Relaxed crystal structures

Te (Pm-3m), no spin, relaxed in r2SCAN+D4:
{"group": "Pm-3m", "cell": {"a": 3.174}, "sites": [["Te", "1a", 0, 0, 0]]}
